Relaxed crystal structures

Au3Sn (Pm-3m), relaxed in r2SCAN:
{"group": "Pm-3m", "cell": {"a": 4.239}, "sites": [["Au", "3c", 0, 0.5, 0.5], ["Sn", "1a", 0, 0, 0]]}

Cu3Sn (Fm-3m), relaxed in r2SCAN:
{"group": "Fm-3m", "cell": {"a": 6.082}, "sites": [["Sn", "4a", 0, 0, 0], ["Cu", "4b", 0.5, 0.5, 0.5], ["Cu", "8c", 0.25, 0.25, 0.25]]}

Ag3Sn (Fm-3m), relaxed in r2SCAN:
{"group": "Fm-3m", "cell": {"a": 6.723}, "sites": [["Sn", "4a", 0, 0, 0], ["Ag", "4b", 0.5, 0.5, 0.5], ["Ag", "8c", 0.25, 0.25, 0.25]]}

Ag3Sn (Fm-3m), relaxed in PBEsol:
{"group": "Fm-3m", "cell": {"a": 6.645}, "sites": [["Sn", "4a", 0, 0, 0], ["Ag", "4b", 0.5, 0.5, 0.5], ["Ag", "8c", 0.25, 0.25, 0.25]]}

Cu3Sn (I4/mmm), relaxed in r2SCAN:
{"group": "I4/mmm", "cell": {"a": 3.851, "c": 7.552}, "sites": [["Sn", "2a", 0, 0, 0], ["Cu", "2b", 0, 0, 0.5], ["Cu", "4d", 0, 0.5, 0.25]]}

Ni3Sn (Fm-3m), relaxed in r2SCAN:
{"group": "Fm-3m", "cell": {"a": 5.864}, "sites": [["Sn", "4a", 0, 0, 0], ["Ni", "4b", 0.5, 0.5, 0.5], ["Ni", "8c", 0.25, 0.25, 0.25]]}

Zn3Sn (Fm-3m), relaxed in r2SCAN:
{"group": "Fm-3m", "cell": {"a": 6.643}, "sites": [["Sn", "4a", 0, 0, 0], ["Zn", "4b", 0.5, 0.5, 0.5], ["Zn", "8c", 0.25, 0.25, 0.25]]}

Cu3Sn (Pmmn), relaxed in r2SCAN:
{"group": "Pmmn", "origin": 2, "cell": {"a": 4.288, "b": 5.46, "c": 4.792}, "sites": [["Cu", "2a", 0.25, 0.25, 0.201], ["Cu", "4e", 0.25, -0.003, 0.6553], ["Sn", "2b", 0.25, 0.75, 0.1578]]}
